Relaxed point defects in BeZnO2 (Pmc21)

Each is one defect in a periodic cell, named by the atoms that it adds and removes. Nearby atoms may have rearranged, and its site needn't be the most stable one. Unless it was free, the lattice is the bulk crystal's, which may come from another functional.

F in place of one O atom (Be24FO47Zn24, charge -1), loosely relaxed in r2SCAN:
96
Lattice="8.6936 -5.2147 0 8.6936 5.2147 0 0 -5.2147 9.5968" pbc="T T T"
Zn 7.255 -1.725 0.005
Zn 10.134 -1.725 0.005
Be 2.837 0.805 0.009
Be 14.551 0.805 0.009
F 8.693 -5.126 1.229
O 5.694 0.709 1.612
O 8.694 0.681 1.591
O 11.693 0.71 1.612
O 2.749 0.694 1.651
O 14.639 0.693 1.65
O 7.148 -1.437 1.926
O 10.24 -1.437 1.926
O 1.467 -1.681 1.976
O 15.921 -1.682 1.977
O 4.304 -1.548 1.956
O 13.084 -1.548 1.956
Be 8.694 -0.773 2.345
Be 8.694 -6.225 2.397
Zn 4.472 -3.471 2.38
Zn 12.916 -3.47 2.381
Zn 7.506 -3.406 2.414
Zn 9.883 -3.405 2.415
Be 2.85 -0.768 2.402
Be 14.538 -0.769 2.403
Be 5.738 -0.732 2.368
Be 11.65 -0.732 2.368
Zn 7.202 1.628 2.392
Zn 10.186 1.629 2.392
O 8.694 -5.849 3.969
O 2.896 -0.619 4.029
O 5.768 -0.594 4.006
O 8.694 -0.595 3.978
O 11.621 -0.594 4.006
O 14.492 -0.619 4.03
O 4.35 -3.587 4.364
O 13.038 -3.587 4.364
O 7.238 1.62 4.367
O 10.149 1.62 4.367
O 7.194 -3.609 4.464
O 10.194 -3.609 4.463
Zn 7.237 -1.681 4.698
Zn 10.152 -1.681 4.698
Zn 7.244 -6.885 4.785
Zn 10.144 -6.885 4.785
Be 5.79 -4.399 4.809
Be 8.694 -4.385 4.76
Be 11.597 -4.399 4.809
Zn 4.349 -1.673 4.788
Zn 13.039 -1.673 4.788
Be 5.779 0.819 4.783
Be 8.694 0.815 4.763
Be 11.609 0.82 4.783
O 2.907 -4.594 6.406
O 5.763 -4.608 6.441
O 8.694 -4.621 6.407
O 11.624 -4.608 6.44
O 14.481 -4.594 6.406
O 8.694 0.616 6.37
O 7.225 -1.617 6.691
O 10.163 -1.616 6.691
O 7.24 -6.83 6.758
O 10.149 -6.829 6.758
O 4.353 -1.615 6.77
O 13.036 -1.615 6.77
Zn 1.451 -3.539 7.127
Zn 7.241 -3.536 7.128
Zn 10.147 -3.536 7.128
Zn 15.937 -3.539 7.127
Be 8.694 -0.855 7.079
Be 5.786 -6.028 7.209
Be 8.694 -6.031 7.197
Be 11.602 -6.028 7.209
Zn 4.338 -3.528 7.193
Zn 13.05 -3.528 7.194
Be 5.81 -0.815 7.179
Be 11.579 -0.814 7.179
O 8.694 -0.719 8.655
O 2.877 -5.852 8.822
O 5.793 -5.854 8.828
O 8.694 -5.861 8.812
O 11.595 -5.855 8.828
O 14.512 -5.853 8.822
O 7.285 -8.86 9.093
O 10.102 -8.86 9.094
O 7.229 -3.622 9.124
O 10.159 -3.622 9.123
O 4.299 -3.609 9.163
O 13.089 -3.609 9.163
Be 8.694 -9.699 9.357
Zn 4.339 -6.898 9.589
Zn 13.05 -6.899 9.589
Be 5.766 -4.406 9.585
Be 8.694 -4.416 9.562
Be 11.623 -4.406 9.584
Zn 7.262 -1.714 9.571
Zn 10.127 -1.713 9.57

F in place of one O atom (Be24FO47Zn24, charge +1), loosely relaxed in r2SCAN:
96
Lattice="8.6936 -5.2147 0 8.6936 5.2147 0 0 -5.2147 9.5968" pbc="T T T"
O 8.678 -4.592 1.61
O 2.914 0.623 1.612
O 5.797 0.631 1.617
O 8.69 0.618 1.624
O 11.596 0.618 1.625
O 14.491 0.631 1.617
F 10.14 -1.659 1.918
O 1.45 -1.605 1.957
O 4.343 -1.607 1.95
O 7.225 -1.602 1.95
O 13.062 -1.603 1.951
O 15.945 -1.607 1.951
Be 8.683 -6.041 2.388
Zn 10.144 -3.704 2.443
Zn 4.363 -3.511 2.377
Zn 7.238 -3.525 2.381
Zn 13.048 -3.527 2.382
Be 2.912 -0.826 2.389
Be 5.763 -0.8 2.389
Be 14.525 -0.801 2.389
Be 8.491 -0.72 2.43
Be 11.798 -0.719 2.43
Zn 7.23 1.703 2.379
Zn 10.143 1.687 2.381
O 8.699 -5.834 4.012
O 2.895 -0.619 4.013
O 5.793 -0.628 4.011
O 8.689 -0.636 3.997
O 11.599 -0.636 3.996
O 14.493 -0.627 4.01
O 4.344 -3.61 4.35
O 7.247 -3.606 4.346
O 10.143 -3.587 4.348
O 13.041 -3.606 4.348
O 7.25 1.607 4.351
O 10.144 1.605 4.354
Zn 7.25 -6.899 4.782
Zn 10.144 -6.897 4.786
Be 5.798 -4.407 4.788
Be 8.679 -4.404 4.799
Be 11.608 -4.404 4.799
Zn 4.345 -1.685 4.781
Zn 7.232 -1.691 4.791
Zn 10.144 -1.675 4.791
Zn 13.056 -1.692 4.791
Be 5.797 0.807 4.788
Be 8.691 0.811 4.786
Be 11.596 0.812 4.786
O 2.908 -4.597 6.405
O 5.795 -4.588 6.41
O 8.693 -4.584 6.415
O 11.594 -4.585 6.415
O 14.491 -4.586 6.409
O 8.686 0.618 6.404
O 7.246 -6.821 6.752
O 10.144 -6.83 6.775
O 4.349 -1.606 6.752
O 7.243 -1.608 6.754
O 10.144 -1.607 6.752
O 13.044 -1.607 6.754
Zn 1.45 -3.558 7.144
Be 5.794 -6.018 7.188
Be 8.674 -6.014 7.176
Be 11.614 -6.015 7.177
Zn 4.35 -3.528 7.174
Zn 7.242 -3.527 7.178
Zn 10.143 -3.526 7.177
Zn 13.045 -3.527 7.178
Zn 15.937 -3.528 7.174
Be 5.8 -0.802 7.187
Be 8.69 -0.812 7.187
Be 11.597 -0.812 7.188
O 2.896 -5.84 8.809
O 5.792 -5.834 8.811
O 8.679 -5.832 8.816
O 11.609 -5.832 8.817
O 14.496 -5.834 8.811
O 8.698 -0.626 8.808
O 4.344 -3.606 9.15
O 7.249 -8.822 9.151
O 10.144 -8.834 9.156
O 7.248 -3.609 9.157
O 10.144 -3.611 9.159
O 13.04 -3.608 9.156
Zn 10.143 -6.931 9.363
Be 8.682 -9.629 9.579
Zn 4.344 -6.901 9.566
Zn 7.228 -6.906 9.562
Zn 13.061 -6.905 9.562
Be 2.912 -4.414 9.581
Be 5.796 -4.404 9.585
Be 8.692 -4.399 9.589
Be 11.595 -4.399 9.589
Be 14.49 -4.405 9.586
Zn 7.25 -1.686 9.567
Zn 10.144 -1.685 9.575

F in place of one O atom (Be24FO47Zn24, charge +1), relaxed in HSE06:
96
Lattice="8.6936 -5.2147 0 8.6936 5.2147 0 0 -5.2147 9.5968" pbc="T T T"
O 8.674 -4.596 1.6
O 2.919 0.619 1.6
O 5.797 0.631 1.611
O 8.686 0.616 1.62
O 11.602 0.616 1.621
O 14.49 0.631 1.611
F 10.14 -1.67 1.918
O 1.45 -1.61 1.959
O 4.342 -1.597 1.951
O 7.218 -1.603 1.954
O 13.069 -1.603 1.954
O 15.945 -1.598 1.951
Be 8.686 -6.038 2.384
Zn 10.143 -3.721 2.444
Zn 4.366 -3.503 2.375
Zn 7.238 -3.534 2.39
Zn 13.049 -3.534 2.39
Be 2.908 -0.823 2.383
Be 5.761 -0.795 2.388
Be 14.527 -0.795 2.388
Be 8.481 -0.719 2.429
Be 11.81 -0.717 2.43
Zn 7.227 1.711 2.375
Zn 10.143 1.677 2.387
O 8.7 -5.832 4.007
O 2.894 -0.618 4.006
O 5.794 -0.625 4.008
O 8.683 -0.634 3.994
O 11.606 -0.634 3.995
O 14.494 -0.625 4.008
O 4.345 -3.608 4.351
O 7.245 -3.606 4.36
O 10.144 -3.589 4.359
O 13.042 -3.606 4.36
O 7.248 1.607 4.351
O 10.144 1.602 4.362
Zn 7.251 -6.895 4.782
Zn 10.144 -6.894 4.787
Be 5.796 -4.409 4.786
Be 8.678 -4.407 4.796
Be 11.609 -4.407 4.796
Zn 4.343 -1.68 4.782
Zn 7.227 -1.686 4.804
Zn 10.144 -1.664 4.789
Zn 13.061 -1.686 4.805
Be 5.798 0.806 4.786
Be 8.688 0.812 4.782
Be 11.599 0.812 4.782
O 2.906 -4.602 6.397
O 5.798 -4.591 6.405
O 8.695 -4.588 6.41
O 11.592 -4.588 6.41
O 14.489 -4.592 6.405
O 8.688 0.613 6.397
O 7.246 -6.822 6.758
O 10.144 -6.829 6.779
O 4.348 -1.607 6.758
O 7.245 -1.611 6.767
O 10.144 -1.612 6.754
O 13.043 -1.611 6.767
Be 5.794 -6.018 7.184
Be 8.674 -6.015 7.173
Be 11.613 -6.015 7.173
Zn 1.45 -3.562 7.152
Zn 4.349 -3.538 7.172
Zn 7.241 -3.538 7.187
Zn 10.144 -3.537 7.192
Zn 13.046 -3.538 7.187
Zn 15.938 -3.538 7.172
Be 5.8 -0.803 7.184
Be 8.692 -0.812 7.183
Be 11.595 -0.812 7.183
O 2.895 -5.835 8.801
O 5.793 -5.829 8.805
O 8.677 -5.83 8.81
O 11.611 -5.83 8.81
O 14.495 -5.83 8.805
O 8.698 -0.621 8.802
O 7.247 -8.819 9.154
O 10.144 -8.831 9.159
O 4.347 -3.604 9.154
O 7.248 -3.605 9.166
O 10.144 -3.615 9.175
O 13.039 -3.605 9.166
Zn 10.144 -6.929 9.36
Be 8.681 -9.625 9.573
Zn 4.344 -6.89 9.563
Zn 7.226 -6.898 9.562
Zn 13.061 -6.899 9.562
Be 2.912 -4.411 9.572
Be 5.797 -4.404 9.582
Be 8.689 -4.402 9.586
Be 11.598 -4.403 9.586
Be 14.49 -4.404 9.582
Zn 7.25 -1.675 9.563
Zn 10.144 -1.679 9.574

F in place of one O atom (Be24FO47Zn24, atomic moments summing to 0.5 μB), loosely relaxed in HSE06:
96
Lattice="8.6936 -5.2147 0 8.6936 5.2147 0 0 -5.2147 9.5968" pbc="T T T"
O 8.684 -4.608 1.595
O 2.916 0.601 1.595
O 5.787 0.632 1.614
O 8.672 0.614 1.622
O 11.607 0.623 1.615
O 14.502 0.638 1.61
F 10.349 -1.659 1.919
O 1.447 -1.617 1.967
O 4.335 -1.606 1.96
O 7.195 -1.595 1.96
O 13.094 -1.595 1.96
O 15.947 -1.594 1.954
Be 8.687 -6.041 2.384
Zn 10.147 -3.703 2.433
Zn 4.369 -3.519 2.38
Zn 7.259 -3.536 2.389
Zn 13.03 -3.528 2.383
Be 2.903 -0.829 2.382
Be 5.736 -0.794 2.389
Be 14.525 -0.788 2.387
Be 11.771 -0.747 2.407
Zn 7.21 1.726 2.373
Zn 10.145 1.666 2.384
Be 8.387 -0.67 2.454
O 8.699 -5.832 4.006
O 2.892 -0.619 4.004
O 5.789 -0.624 4.008
O 8.669 -0.629 3.99
O 11.604 -0.627 3.992
O 14.497 -0.621 4.009
O 4.345 -3.607 4.359
O 7.243 -3.607 4.367
O 10.143 -3.598 4.365
O 13.04 -3.606 4.361
O 7.244 1.609 4.353
O 10.139 1.6 4.364
Zn 7.249 -6.888 4.785
Zn 10.142 -6.893 4.787
Be 5.795 -4.41 4.788
Be 8.682 -4.407 4.794
Be 11.605 -4.409 4.793
Zn 4.339 -1.678 4.785
Zn 7.221 -1.689 4.811
Zn 10.143 -1.669 4.777
Zn 13.055 -1.681 4.796
Be 5.792 0.806 4.785
Be 8.686 0.816 4.783
Be 11.598 0.808 4.78
O 2.904 -4.603 6.395
O 5.795 -4.593 6.407
O 8.693 -4.59 6.409
O 11.593 -4.588 6.407
O 14.49 -4.593 6.403
O 8.686 0.611 6.393
O 7.245 -6.821 6.762
O 10.144 -6.828 6.781
O 4.349 -1.607 6.762
O 7.242 -1.612 6.773
O 10.141 -1.61 6.753
O 13.044 -1.611 6.767
Be 5.793 -6.018 7.185
Be 8.679 -6.015 7.172
Be 11.611 -6.013 7.172
Zn 1.449 -3.564 7.154
Zn 4.345 -3.54 7.175
Zn 7.24 -3.543 7.189
Zn 10.143 -3.537 7.187
Zn 13.045 -3.539 7.184
Zn 15.939 -3.54 7.173
Be 5.797 -0.802 7.185
Be 8.693 -0.811 7.181
Be 11.594 -0.812 7.179
O 2.897 -5.841 8.797
O 5.795 -5.832 8.807
O 8.681 -5.826 8.806
O 11.609 -5.825 8.801
O 14.491 -5.829 8.804
O 8.698 -0.622 8.799
O 7.247 -8.824 9.154
O 10.145 -8.836 9.155
O 4.346 -3.608 9.157
O 7.244 -3.604 9.173
O 10.139 -3.612 9.178
O 13.04 -3.604 9.167
Zn 10.146 -6.924 9.388
Be 8.687 -9.626 9.571
Zn 4.345 -6.89 9.567
Zn 7.236 -6.901 9.56
Zn 13.053 -6.896 9.566
Be 2.91 -4.417 9.571
Be 5.793 -4.407 9.583
Be 8.686 -4.403 9.585
Be 11.598 -4.404 9.585
Be 14.491 -4.404 9.582
Zn 7.248 -1.67 9.563
Zn 10.143 -1.674 9.578

F in place of one O atom (Be24FO47Zn24, charge -1), loosely relaxed in HSE06:
96
Lattice="8.6936 -5.2147 0 8.6936 5.2147 0 0 -5.2147 9.5968" pbc="T T T"
Zn 7.314 -1.709 0.004
Zn 12.971 -1.709 0.003
Be 5.787 0.787 0.001
Be 8.686 0.801 0.001
Be 11.599 0.801 0.001
Be 14.498 0.787 0.001
Zn 10.143 3.525 0.003
Zn 10.14 -1.852 0.104
O 8.688 -4.716 1.548
O 2.901 0.502 1.55
O 5.736 0.659 1.632
O 8.604 0.724 1.636
O 11.683 0.726 1.636
O 14.549 0.659 1.632
O 1.449 -1.653 1.978
O 4.366 -1.606 1.971
O 15.918 -1.608 1.972
O 7.211 -1.546 1.989
O 13.073 -1.546 1.989
Zn 10.14 -3.465 2.113
F 10.145 -1.002 2.235
Zn 7.378 -3.507 2.346
Zn 12.907 -3.507 2.348
Be 8.7 -6.06 2.385
Zn 4.449 -3.487 2.425
Be 2.89 -0.844 2.386
Be 5.75 -0.771 2.401
Be 14.534 -0.771 2.401
Zn 10.143 1.648 2.396
Zn 7.143 1.726 2.425
Be 8.536 -0.653 2.459
Be 11.751 -0.651 2.46
O 8.695 -5.846 4.007
O 2.896 -0.631 4.007
O 5.774 -0.609 4.027
O 14.512 -0.609 4.027
O 8.624 -0.596 4.066
O 11.663 -0.595 4.067
O 7.257 -3.61 4.349
O 10.143 -3.613 4.293
O 13.028 -3.61 4.35
O 4.373 -3.584 4.397
O 7.219 1.63 4.397
O 10.142 1.594 4.385
Zn 10.144 -1.692 4.697
Zn 7.259 -6.87 4.813
Zn 10.143 -6.896 4.769
Be 5.819 -4.404 4.801
Be 8.724 -4.398 4.758
Be 11.561 -4.398 4.759
Zn 4.332 -1.654 4.814
Zn 7.204 -1.699 4.788
Zn 13.082 -1.699 4.789
Be 5.772 0.811 4.801
Be 8.664 0.816 4.821
Be 11.622 0.816 4.821
O 2.925 -4.61 6.417
O 5.811 -4.607 6.424
O 8.707 -4.597 6.403
O 11.577 -4.598 6.404
O 14.474 -4.607 6.424
O 8.666 0.604 6.416
O 10.142 -6.829 6.747
O 10.143 -1.621 6.707
O 7.263 -6.828 6.785
O 4.329 -1.614 6.786
O 7.215 -1.63 6.76
O 13.07 -1.63 6.761
Zn 1.449 -3.548 7.113
Be 5.814 -6.037 7.212
Be 8.724 -6.025 7.21
Be 11.56 -6.026 7.211
Zn 7.259 -3.554 7.181
Zn 13.025 -3.555 7.181
Zn 4.359 -3.546 7.185
Zn 10.142 -3.531 7.184
Zn 15.926 -3.546 7.184
Be 5.777 -0.822 7.212
Be 8.688 -0.839 7.166
Be 11.598 -0.839 7.167
O 2.923 -5.931 8.781
O 5.826 -5.872 8.838
O 8.744 -5.85 8.833
O 11.54 -5.852 8.835
O 14.459 -5.872 8.838
O 8.669 -0.716 8.78
O 10.143 -9.01 9.016
O 7.243 -8.859 9.146
O 4.348 -3.643 9.147
O 7.229 -3.632 9.15
O 13.056 -3.632 9.15
O 10.142 -3.617 9.171
Be 8.703 -9.704 9.535
Be 2.888 -4.488 9.535
Zn 4.374 -6.927 9.594
Zn 7.218 -1.712 9.594
